Relaxed structures from a DFT study of interstitial H in amorphous In-Ga-Zn oxide (In:Ga:Zn = 2:1:2)

They can include metastable forms and reference structures, such as a clean host or a free molecule. Learned potentials proposed many of the starting structures, and made any amorphous part.

A periodic cell (Ga14HIn28O91Zn28, charge -1), relaxed in r2SCAN:
162
Lattice="12.817 0 0 0 12.817 0 0 0 12.817" pbc="T T T"
Zn 8.393 7.925 0.071
Ga 0.669 12.758 0.11
O 2.221 5.928 0.185
Ga 3.256 7.481 0.161
O 2.329 9.024 0.231
In 3.583 1.774 0.262
O 5.847 9.021 0.389
Zn 10.658 10.96 0.633
O 7.028 11.838 0.593
O 8.832 9.651 0.723
O 2.229 3.303 0.836
O 7.601 6.281 0.777
O 11.926 9.455 0.921
O 11.886 12.496 0.892
O 12.143 2.782 1.007
O 2.135 0.466 1.116
Zn 11.009 7.768 1.228
O 4.108 11.162 1.326
O 9.128 1.402 1.382
O 5.372 1.858 1.366
Zn 11.01 4.412 1.352
Zn 5.897 7.32 1.413
Ga 5.843 10.572 1.373
O 12.085 6.084 1.478
Zn 11.119 1.2 1.706
Zn 2.99 4.974 1.776
O 3.984 7.166 1.858
Ga 0.922 2.908 2.012
Zn 8.24 12.452 1.991
Ga 2.796 11.983 2.258
O 9.732 11.229 2.495
O 9.666 7.828 2.628
Zn 0.033 9.672 2.624
Ga 5.623 3.028 2.741
Ga 8.829 9.562 2.687
O 7.007 10.179 2.746
O 1.16 11.235 2.714
O 7.323 3.773 2.817
O 4.554 4.547 2.764
In 8.211 5.735 2.788
H 3.343 2.184 2.976
O 9.947 4.233 2.958
O 1.333 4.593 3.039
O 1.155 8.195 3.138
In 0.341 6.373 3.284
O 6.511 7.112 3.297
Zn 3.08 8.333 3.292
In 8.734 2.297 3.374
O 0.789 1.935 3.519
O 7.669 0.424 3.643
O 10.573 1.135 3.596
O 4.264 9.691 3.962
O 2.963 12.499 4.043
In 4.936 5.959 4.215
O 11.775 10.05 4.249
In 10.709 11.893 4.204
In 6.296 9.133 4.359
Ga 1.143 11.903 4.44
O 5.588 2.336 4.478
Zn 10.192 7.691 4.556
O 8.669 9.231 4.65
In 3.597 1.71 4.66
Zn 12.046 1.698 4.689
Zn 1.127 3.596 4.729
O 8.948 6.119 4.772
O 11.783 6.177 4.803
O 3.28 6.993 4.788
In 10.331 4.528 5.042
Ga 7.459 12.328 5.214
O 12.487 12.683 5.192
O 8.812 2.978 5.465
O 12.13 3.417 5.505
O 6.158 11.023 5.548
In 3.86 11.079 5.501
Zn 6.803 3.287 5.641
O 6.282 5.232 5.61
O 1.68 10.719 5.731
O 9.247 11.903 5.717
O 2.543 3.078 5.825
Zn 7.581 6.769 5.902
In 12.764 9.518 6.04
O 6.19 8.081 6.125
O 3.907 0.323 6.374
O 10.892 8.203 6.361
In 9.592 9.929 6.48
O 7.294 0.748 6.58
O 0.925 7.81 6.696
In 3.03 7.605 6.779
In 12.149 6.464 6.938
O 3.85 9.625 7.137
In 9.079 1.55 7.189
O 11.111 1.583 7.155
O 10.679 4.818 7.221
O 11.472 10.787 7.192
Zn 12.078 12.666 7.26
O 5.994 3.182 7.447
O 3.818 5.757 7.358
In 5.488 1.107 7.527
Ga 11.933 3.269 7.474
O 0.594 4.597 7.541
In 5.995 9.696 7.487
In 2.66 4.05 7.657
In 5.844 5.295 7.698
Zn 2.576 0.685 7.808
O 7.825 6.3 7.843
O 8.133 9.872 7.961
O 0.751 0.573 8.171
O 5.777 11.694 8.306
O 3.488 2.313 8.469
In 9.127 4.845 8.608
O 8.659 2.907 8.745
O 2.758 7.841 9.003
In 2.868 9.994 9.015
Zn 7.653 11.527 9.02
O 12.349 6.515 9.13
O 6.065 8.298 9.082
Zn 11.567 10.151 9.09
O 8.891 0.179 9.195
In 8.206 8.05 9.241
O 0.754 9.905 9.286
O 2.931 12.111 9.264
O 12.018 3.385 9.38
O 10.28 8.756 9.425
Ga 0.377 4.856 9.544
O 5.872 1.275 9.605
Zn 0.918 7.925 9.603
O 2.252 4.909 9.741
O 5.323 5.066 9.677
O 11.639 11.955 9.822
Zn 7.764 1.697 9.945
In 4.837 3.075 9.903
Zn 3.779 6.322 9.883
In 0.886 12.351 10
O 9.176 6.09 10.238
In 4.944 12.161 10.232
In 10.987 7.276 10.638
Ga 10.171 12.712 10.557
O 4.087 10.209 10.766
O 6.816 11.129 10.763
In 5.652 8.815 11.069
O 7.822 8.733 11.225
O 10.37 1.527 11.425
O 0.096 7.769 11.444
O 0.658 1.124 11.476
In 12.094 2.703 11.458
O 0.197 4.605 11.49
O 4.365 7.209 11.543
O 3.842 3.221 11.633
Zn 2.296 4.333 11.75
O 7.475 1.957 11.812
O 9.608 11.535 11.846
O 1.26 11.283 11.93
O 4.538 0.221 12.033
Zn 8.853 5.506 12.145
Ga 8.015 10.633 12.086
Zn 0.56 9.433 12.408
Zn 3.173 10.675 12.436
O 10.15 7.01 12.501
Ga 9.075 2.265 12.58
O 9.814 3.949 12.646
Zn 0.332 6.215 12.659
Zn 6.278 0.774 12.793

A periodic cell (Ga14HIn28O91Zn28, charge -1), relaxed in HSE06:
162
Lattice="12.817 0 0 0 12.817 0 0 0 12.817" pbc="T T T"
Ga 3.261 7.462 0.147
Zn 8.383 7.941 0.072
Ga 0.684 12.748 0.111
O 2.221 5.92 0.171
O 2.335 9 0.201
In 3.584 1.771 0.266
O 5.846 9.02 0.39
Zn 10.67 10.964 0.644
O 7.027 11.842 0.613
O 8.824 9.662 0.728
O 2.238 3.297 0.848
O 7.603 6.292 0.795
O 11.936 9.454 0.927
O 11.908 12.499 0.9
O 12.141 2.795 0.995
O 2.155 0.452 1.107
Zn 10.992 7.774 1.207
Zn 10.988 4.409 1.343
O 4.115 11.16 1.334
O 9.133 1.414 1.381
O 5.364 1.876 1.359
Zn 5.893 7.32 1.425
Ga 5.849 10.569 1.375
O 12.069 6.086 1.459
Zn 11.126 1.207 1.694
Zn 2.988 4.973 1.78
O 3.977 7.154 1.848
Ga 0.909 2.939 2.001
Zn 8.255 12.457 1.999
Ga 2.815 11.994 2.273
O 9.737 11.224 2.503
O 9.673 7.842 2.624
Zn 0.06 9.668 2.624
Ga 5.611 3.022 2.748
Ga 8.83 9.562 2.693
O 7.002 10.155 2.749
O 1.19 11.23 2.718
O 7.315 3.764 2.845
O 4.55 4.544 2.784
In 8.188 5.72 2.795
H 3.337 2.171 3.002
O 9.934 4.236 2.962
O 1.316 4.618 3.029
O 1.155 8.165 3.131
In 0.298 6.373 3.263
O 6.499 7.102 3.312
Zn 3.082 8.315 3.306
In 8.742 2.295 3.372
O 0.773 1.966 3.5
O 10.572 1.125 3.586
O 7.686 0.43 3.652
O 4.26 9.692 3.982
O 2.962 12.5 4.063
In 4.935 5.954 4.219
In 10.724 11.891 4.197
O 11.822 10.081 4.255
In 6.285 9.144 4.367
Ga 1.144 11.88 4.443
O 5.584 2.311 4.469
Zn 10.165 7.684 4.556
In 3.6 1.712 4.687
Zn 12.046 1.702 4.667
Zn 1.123 3.598 4.715
O 8.681 9.224 4.652
O 8.93 6.109 4.767
O 11.777 6.17 4.802
O 3.318 7.006 4.82
In 10.325 4.534 5.036
Ga 7.485 12.319 5.213
O 12.498 12.691 5.179
O 8.815 2.983 5.458
O 12.115 3.418 5.5
O 6.161 11.037 5.546
In 3.857 11.078 5.51
Zn 6.797 3.287 5.609
O 6.26 5.23 5.62
O 1.683 10.708 5.735
O 9.263 11.864 5.684
O 2.548 3.106 5.812
Zn 7.561 6.758 5.913
In 12.766 9.52 6.047
O 6.216 8.115 6.126
O 3.919 0.324 6.393
O 10.903 8.207 6.351
In 9.598 9.921 6.474
O 7.343 0.718 6.6
O 0.926 7.813 6.692
In 3.031 7.613 6.794
In 12.152 6.47 6.927
O 3.858 9.632 7.15
In 9.08 1.601 7.199
O 11.102 1.595 7.165
O 10.669 4.829 7.217
O 11.474 10.781 7.19
Zn 12.083 12.673 7.237
O 5.984 3.14 7.403
O 3.816 5.766 7.385
In 5.527 1.071 7.512
Ga 11.922 3.285 7.461
O 0.583 4.613 7.525
In 6.006 9.708 7.489
In 2.64 4.071 7.643
In 5.831 5.234 7.696
Zn 2.593 0.686 7.854
O 7.79 6.287 7.855
O 8.147 9.877 7.955
O 0.762 0.508 8.18
O 5.792 11.693 8.315
O 3.436 2.351 8.473
In 9.119 4.867 8.597
O 8.639 2.94 8.742
O 2.759 7.854 8.999
In 2.882 9.995 9.026
Zn 7.673 11.531 9.025
O 12.34 6.515 9.12
O 6.081 8.335 9.09
Zn 11.565 10.161 9.088
O 8.898 0.197 9.22
In 8.199 8.067 9.246
O 0.769 9.911 9.294
O 2.945 12.099 9.291
O 12.04 3.376 9.363
O 10.273 8.755 9.422
Ga 0.369 4.86 9.534
O 5.853 1.283 9.584
Zn 0.914 7.928 9.597
O 2.235 4.923 9.734
O 5.311 5.015 9.662
Zn 7.751 1.706 9.941
In 4.787 3.045 9.901
Zn 3.784 6.311 9.864
O 11.635 11.942 9.863
In 0.883 12.317 10.005
O 9.177 6.101 10.221
In 4.959 12.155 10.24
In 10.978 7.283 10.624
Ga 10.173 12.722 10.576
O 4.107 10.207 10.769
O 6.836 11.16 10.774
In 5.652 8.807 11.075
O 7.81 8.744 11.224
O 10.385 1.544 11.434
In 12.121 2.679 11.428
O 0.077 7.759 11.433
O 0.66 1.102 11.471
O 0.188 4.584 11.478
O 4.373 7.202 11.53
O 3.812 3.196 11.625
Zn 2.287 4.328 11.743
O 7.487 1.95 11.811
O 1.266 11.274 11.933
O 9.608 11.554 11.869
O 4.551 0.242 12.019
Zn 8.84 5.523 12.136
Ga 8.018 10.652 12.098
Zn 0.562 9.419 12.407
Zn 3.177 10.658 12.442
O 10.133 7.03 12.475
Ga 9.077 2.273 12.579
Zn 0.331 6.201 12.644
O 9.768 3.966 12.663
Zn 6.28 0.781 12.797

A periodic cell (Ga14HIn28O91Zn28, charge -1), relaxed in r2SCAN:
162
Lattice="12.817 0 0 0 12.817 0 0 0 12.817" pbc="T T T"
O 2.2 5.931 0.095
Ga 3.245 7.476 0.06
O 2.299 9.005 0.11
Ga 0.618 12.767 0.105
In 3.46 1.723 0.228
O 5.826 8.992 0.308
O 6.991 11.849 0.543
Zn 10.63 10.936 0.629
O 7.621 6.234 0.713
O 8.786 9.639 0.665
O 11.922 9.432 0.883
O 2.341 3.315 0.979
O 11.888 12.443 0.962
O 2.084 0.408 1.128
O 12.247 2.794 1.224
O 4.062 11.122 1.232
O 5.247 1.826 1.333
Zn 10.978 7.748 1.285
Ga 5.791 10.557 1.287
O 9.141 1.392 1.388
Zn 11.1 4.411 1.437
Zn 5.865 7.333 1.372
O 12.102 6.107 1.5
Zn 11.142 1.214 1.663
Zn 2.947 5.096 1.764
O 3.934 7.13 1.783
Zn 8.179 12.455 1.951
Ga 1.042 2.985 2.177
Ga 2.861 11.994 2.303
Zn 0.12 9.614 2.525
O 9.677 11.24 2.457
O 9.532 7.841 2.563
Ga 8.743 9.584 2.618
Ga 5.569 2.997 2.67
In 8.129 5.69 2.722
O 6.918 10.169 2.679
O 7.263 3.704 2.823
O 4.48 4.5 2.754
O 1.356 11.119 2.847
O 9.883 4.227 2.912
O 1.313 4.668 3.053
O 1.211 8.13 3.054
O 6.419 7.078 3.253
Zn 3.096 8.267 3.324
In 8.794 2.301 3.359
In 0.251 6.403 3.436
O 7.73 0.44 3.635
O 10.729 1.245 3.579
O 1.357 1.97 3.683
O 3.528 12.616 3.855
O 4.256 9.623 3.988
In 10.673 12.007 4.13
In 4.955 5.826 4.232
O 11.967 10.297 4.178
In 6.286 9.088 4.325
O 5.333 2.297 4.364
Zn 12.398 1.723 4.539
Zn 9.838 7.649 4.545
Ga 0.682 11.367 4.532
O 11.406 6.372 4.637
O 8.561 9.293 4.569
In 3.366 1.69 4.732
O 8.716 6.004 4.71
Zn 1.192 4.062 5.004
In 10.269 4.553 5.005
O 3.427 6.997 4.975
Ga 7.49 12.303 5.18
O 12.482 12.746 5.218
O 8.742 2.982 5.419
O 12.152 3.422 5.391
In 3.86 11.154 5.395
Zn 6.665 3.226 5.479
H 1.914 6.402 5.513
O 6.19 11.005 5.511
O 1.019 5.987 5.599
O 6.23 5.173 5.702
O 9.275 11.883 5.665
O 2.784 3.383 5.763
O 1.734 10.755 5.881
Zn 7.552 6.67 6.055
O 6.109 8.055 6.163
O 3.8 0.311 6.41
In 9.634 9.945 6.435
O 10.139 7.945 6.527
O 7.289 0.679 6.565
In 11.978 6.818 6.726
In 0.335 9.404 6.768
In 3.996 7.633 6.899
O 10.815 4.886 7.082
O 3.991 9.77 7.122
O 11.015 1.615 7.226
In 8.975 1.665 7.169
O 11.487 10.77 7.206
Zn 12.015 12.699 7.205
O 5.982 3.009 7.294
Ga 11.902 3.236 7.37
In 6.123 9.852 7.44
In 5.46 1.019 7.526
In 2.807 4.042 7.734
O 4.133 5.717 7.693
Zn 2.513 0.68 7.829
O 0.716 3.911 7.858
In 6.146 4.97 7.904
O 7.948 6.153 7.929
O 8.188 9.959 7.976
O 0.678 0.609 8.174
O 5.798 11.762 8.313
O 3.547 2.24 8.483
O 8.47 3.041 8.681
In 9.55 4.759 8.745
O 2.861 7.886 8.812
O 12.415 6.501 8.956
O 6.078 8.317 8.954
O 0.748 9.746 8.973
In 2.893 10.022 8.953
Zn 7.696 11.589 9.046
In 8.264 8.013 9.146
Zn 11.5 10.189 9.13
O 8.902 0.247 9.232
O 2.875 12.12 9.296
O 11.473 3.693 9.436
Ga 0.306 4.812 9.471
Zn 1.062 7.761 9.514
O 10.293 8.771 9.471
O 5.935 1.221 9.624
O 2.226 5.054 9.703
Zn 3.9 6.215 9.797
O 5.483 4.836 9.863
O 11.662 11.935 9.897
Zn 7.788 1.778 9.966
In 4.835 2.911 10.027
In 0.862 12.509 10.028
In 4.942 12.139 10.231
O 9.291 6.086 10.268
In 11.066 7.268 10.593
Ga 10.166 12.703 10.569
O 4.085 10.194 10.719
O 6.801 11.082 10.732
In 5.667 8.788 10.97
O 7.816 8.673 11.143
O 0.177 7.737 11.336
O 0.198 4.594 11.434
O 4.359 7.192 11.435
O 0.524 1.211 11.524
O 10.33 1.491 11.473
In 11.916 2.822 11.45
O 3.533 3.052 11.507
Zn 2.244 4.388 11.678
O 7.441 2.026 11.847
O 9.592 11.514 11.834
O 1.206 11.309 11.866
O 4.514 0.25 11.985
Ga 7.999 10.606 12.047
Zn 8.988 5.491 12.155
Zn 0.525 9.416 12.34
Zn 3.127 10.671 12.377
O 10.218 7.042 12.485
Ga 9.051 2.274 12.608
O 9.971 3.896 12.623
Zn 0.307 6.233 12.669
Zn 6.231 0.789 12.778
Zn 8.412 7.892 12.814

A periodic cell (Ga14HIn28O91Zn28, charge -1), relaxed in HSE06:
162
Lattice="12.817 0 0 0 12.817 0 0 0 12.817" pbc="T T T"
Ga 3.246 7.462 0.045
O 2.205 5.916 0.077
O 2.295 8.983 0.081
Ga 0.621 12.771 0.096
In 3.47 1.721 0.236
O 5.817 9 0.31
Zn 10.639 10.939 0.648
O 6.987 11.861 0.564
O 7.635 6.227 0.733
O 8.758 9.638 0.672
O 11.928 9.432 0.886
O 2.383 3.304 1.023
O 11.901 12.45 0.963
O 2.094 0.403 1.113
O 4.06 11.131 1.232
O 5.256 1.868 1.313
O 12.268 2.796 1.283
Zn 10.975 7.745 1.271
Ga 5.789 10.562 1.289
O 9.147 1.404 1.396
Zn 11.11 4.397 1.444
Zn 5.859 7.34 1.382
O 12.106 6.107 1.493
Zn 11.155 1.219 1.669
Zn 2.958 5.099 1.766
O 3.924 7.136 1.769
Zn 8.182 12.46 1.973
Ga 1.065 2.994 2.199
Ga 2.862 12.002 2.308
Zn 0.131 9.619 2.528
O 9.672 11.234 2.463
O 9.546 7.865 2.56
Ga 8.731 9.584 2.624
Ga 5.558 3.016 2.668
O 4.516 4.543 2.75
In 8.11 5.674 2.732
O 6.904 10.165 2.683
O 7.259 3.697 2.876
O 9.873 4.229 2.913
O 1.363 11.126 2.851
O 1.322 4.685 3.057
O 1.206 8.123 3.061
O 6.415 7.085 3.26
Zn 3.094 8.268 3.334
In 8.808 2.298 3.362
In 0.248 6.404 3.428
O 10.726 1.226 3.583
O 7.734 0.451 3.657
O 1.366 1.986 3.708
O 3.502 12.617 3.874
O 4.257 9.625 4.007
In 10.683 11.997 4.124
In 4.959 5.851 4.239
O 11.974 10.309 4.169
O 5.298 2.306 4.347
In 6.283 9.101 4.336
Zn 12.394 1.724 4.536
Zn 9.831 7.646 4.529
Ga 0.686 11.368 4.532
O 11.413 6.367 4.63
O 8.536 9.281 4.569
O 8.708 6.002 4.705
In 3.36 1.687 4.758
Zn 1.19 4.069 5.007
In 10.27 4.565 4.994
O 3.437 7.003 4.992
Ga 7.509 12.293 5.191
O 12.486 12.744 5.212
O 8.754 2.991 5.406
Zn 6.661 3.251 5.426
O 12.14 3.428 5.385
In 3.858 11.155 5.401
H 1.909 6.409 5.508
O 6.192 11.012 5.519
O 1.018 5.997 5.589
O 9.285 11.836 5.632
O 6.213 5.183 5.707
O 2.771 3.375 5.78
O 1.732 10.739 5.873
Zn 7.544 6.666 6.065
O 6.101 8.067 6.168
O 3.823 0.31 6.423
In 9.625 9.93 6.434
O 10.132 7.944 6.505
O 7.338 0.632 6.607
In 11.973 6.843 6.707
In 0.332 9.414 6.774
In 4.007 7.638 6.905
O 10.801 4.895 7.073
O 3.994 9.775 7.128
O 11.002 1.629 7.225
In 8.967 1.719 7.158
O 11.479 10.766 7.203
Zn 12.016 12.71 7.193
O 6.056 2.982 7.256
Ga 11.889 3.253 7.357
In 6.121 9.861 7.442
In 5.492 1.014 7.517
In 2.793 4.056 7.733
O 4.137 5.716 7.691
Zn 2.536 0.682 7.864
O 0.708 3.908 7.854
In 6.13 4.93 7.898
O 7.914 6.146 7.947
O 8.182 9.953 7.969
O 0.691 0.567 8.181
O 5.801 11.76 8.33
O 3.564 2.268 8.453
O 8.496 3.046 8.695
In 9.539 4.776 8.727
O 2.862 7.895 8.796
O 12.405 6.503 8.943
O 6.079 8.344 8.96
O 0.764 9.753 8.964
In 2.906 10.022 8.954
Zn 11.487 10.188 9.117
Zn 7.7 11.583 9.052
In 8.243 8.019 9.154
O 8.903 0.235 9.276
O 2.88 12.112 9.318
O 11.469 3.699 9.415
Ga 0.296 4.822 9.454
Zn 1.052 7.766 9.491
O 10.275 8.762 9.461
O 5.928 1.231 9.613
O 2.214 5.065 9.687
O 5.458 4.784 9.844
Zn 3.904 6.211 9.786
O 11.659 11.912 9.929
Zn 7.79 1.77 9.965
In 4.795 2.879 10.042
In 0.854 12.484 10.028
In 4.952 12.135 10.239
O 9.307 6.075 10.26
In 11.054 7.273 10.578
Ga 10.167 12.691 10.595
O 4.093 10.196 10.718
O 6.806 11.08 10.75
In 5.667 8.792 10.975
O 7.799 8.654 11.141
O 0.157 7.728 11.321
In 11.914 2.806 11.376
O 0.188 4.571 11.413
O 4.366 7.193 11.425
O 0.501 1.197 11.505
O 10.344 1.486 11.485
O 3.445 2.987 11.47
Zn 2.229 4.383 11.655
O 7.465 2.036 11.848
O 1.205 11.309 11.867
O 9.591 11.513 11.862
O 4.542 0.285 11.968
Ga 7.993 10.621 12.071
Zn 9.005 5.487 12.156
Zn 0.518 9.405 12.334
Zn 3.12 10.653 12.379
O 10.213 7.053 12.466
Ga 9.069 2.275 12.613
O 9.983 3.892 12.625
Zn 0.309 6.218 12.654
Zn 6.248 0.808 12.78
Zn 8.41 7.892 12.812

A periodic cell (Ga14In28O91Zn28), relaxed in r2SCAN:
161
Lattice="12.817 0 0 0 12.817 0 0 0 12.817" pbc="T T T"
Ga 3.231 7.498 0.015
O 2.156 5.979 0.087
Zn 8.417 7.886 0.06
O 2.321 9.049 0.134
Ga 0.626 12.787 0.14
In 3.469 1.781 0.204
O 5.842 8.975 0.354
Zn 10.629 10.967 0.643
O 7.005 11.794 0.586
O 7.654 6.202 0.741
O 8.824 9.635 0.722
O 11.921 9.46 0.924
O 11.856 12.501 0.929
O 2.323 3.395 0.975
O 2.132 0.448 1.089
Zn 11.001 7.768 1.232
O 4.132 11.174 1.219
O 12.261 2.845 1.306
Zn 5.885 7.257 1.341
O 9.179 1.368 1.399
O 5.223 1.745 1.36
Zn 11.071 4.407 1.424
Ga 5.832 10.507 1.379
O 12.106 6.098 1.462
Zn 11.184 1.254 1.736
Zn 3.009 5.15 1.745
O 3.946 7.109 1.718
Zn 8.244 12.424 1.95
Ga 1.063 3.09 2.233
Ga 2.857 11.973 2.226
O 9.752 11.246 2.538
O 9.63 7.825 2.582
Zn 0.064 9.669 2.603
O 1.235 11.2 2.606
Ga 5.55 2.946 2.679
O 4.5 4.474 2.74
Ga 8.846 9.568 2.685
In 8.164 5.683 2.776
O 7.011 10.108 2.761
O 7.234 3.686 2.871
O 9.858 4.225 2.909
O 1.194 8.213 3.123
O 1.381 4.729 3.216
O 6.471 7.037 3.223
Zn 3.123 8.29 3.208
In 0.278 6.451 3.32
In 8.758 2.276 3.356
O 7.638 0.439 3.574
O 10.743 1.288 3.649
O 1.354 1.935 3.615
O 4.253 9.741 3.795
O 2.983 12.509 3.992
In 5.023 5.781 4.226
In 10.735 12.059 4.227
In 6.187 9.03 4.3
O 12.109 10.414 4.314
O 5.219 2.227 4.362
Ga 1.001 11.709 4.365
Zn 10.121 7.659 4.527
Zn 12.447 1.852 4.568
O 8.855 9.233 4.65
In 3.231 1.721 4.74
O 11.566 6.242 4.678
O 3.575 7.084 4.741
O 8.892 6.085 4.751
In 10.278 4.474 5.005
Ga 7.382 12.315 5.126
O 12.621 0.034 5.215
Zn 1.206 4.457 5.256
O 8.718 2.942 5.416
In 3.856 11.072 5.418
Zn 6.598 3.096 5.537
O 12.213 3.523 5.458
O 6.127 10.976 5.486
O 6.322 5.099 5.652
O 1.71 10.685 5.732
O 9.184 11.99 5.654
O 2.658 3.378 5.835
Zn 7.605 6.637 6.004
O 6.331 8.053 6.076
O 1.193 6.38 6.15
O 11.149 8.362 6.346
In 12.769 9.748 6.329
O 3.739 0.286 6.391
O 7.15 0.761 6.46
In 9.54 10.026 6.463
In 3.055 7.35 6.718
In 12.057 6.498 6.828
O 3.854 9.529 7.006
In 8.938 1.549 7.115
O 10.703 4.833 7.121
O 10.973 1.637 7.165
O 11.296 11.001 7.212
Zn 12.03 12.815 7.196
O 5.79 3.038 7.334
In 5.973 9.617 7.437
In 5.377 0.992 7.524
Ga 11.864 3.22 7.453
O 3.989 5.697 7.59
Zn 2.446 0.64 7.805
In 2.787 3.956 7.827
In 6.022 5.069 7.794
O 0.661 3.994 7.856
O 7.952 6.134 7.905
O 8.102 9.843 7.944
O 0.621 0.741 8.232
O 5.706 11.62 8.266
O 0.588 9.535 8.476
O 3.469 2.146 8.598
O 8.439 2.896 8.663
In 9.416 4.667 8.778
O 2.712 7.807 8.843
In 2.781 9.943 8.812
O 12.34 6.454 9.001
O 6.066 8.225 9.039
Zn 11.489 10.134 9.035
Zn 7.591 11.459 9.027
O 8.869 0.088 9.178
In 8.184 7.94 9.211
O 2.734 12.013 9.21
O 10.247 8.696 9.329
O 11.444 3.654 9.44
Ga 0.298 4.789 9.529
Zn 0.925 7.78 9.503
O 5.908 1.145 9.588
O 5.432 4.877 9.762
O 2.212 4.999 9.754
Zn 3.875 6.247 9.758
Zn 7.785 1.623 9.958
In 4.895 2.914 9.993
O 11.691 11.815 9.951
In 0.826 12.582 10.064
In 4.861 12.082 10.176
O 9.225 6.032 10.289
Ga 10.152 12.608 10.529
In 10.982 7.271 10.579
O 3.99 10.148 10.636
O 6.728 11.024 10.762
In 5.643 8.829 11.005
O 7.829 8.676 11.203
O 0.098 7.823 11.317
O 10.289 1.435 11.385
O 4.35 7.205 11.413
In 11.851 2.81 11.45
O 0.163 4.578 11.454
O 0.514 1.254 11.558
O 3.731 3.194 11.59
Zn 2.273 4.389 11.716
O 7.423 1.899 11.838
O 9.563 11.479 11.837
O 4.439 0.23 11.923
O 1.21 11.34 11.873
Ga 7.98 10.565 12.073
Zn 8.971 5.443 12.185
Zn 3.148 10.714 12.345
Zn 0.535 9.455 12.407
O 10.209 7.007 12.48
Ga 9.04 2.177 12.584
O 9.964 3.82 12.599
Zn 0.277 6.249 12.599
Zn 6.17 0.686 12.777
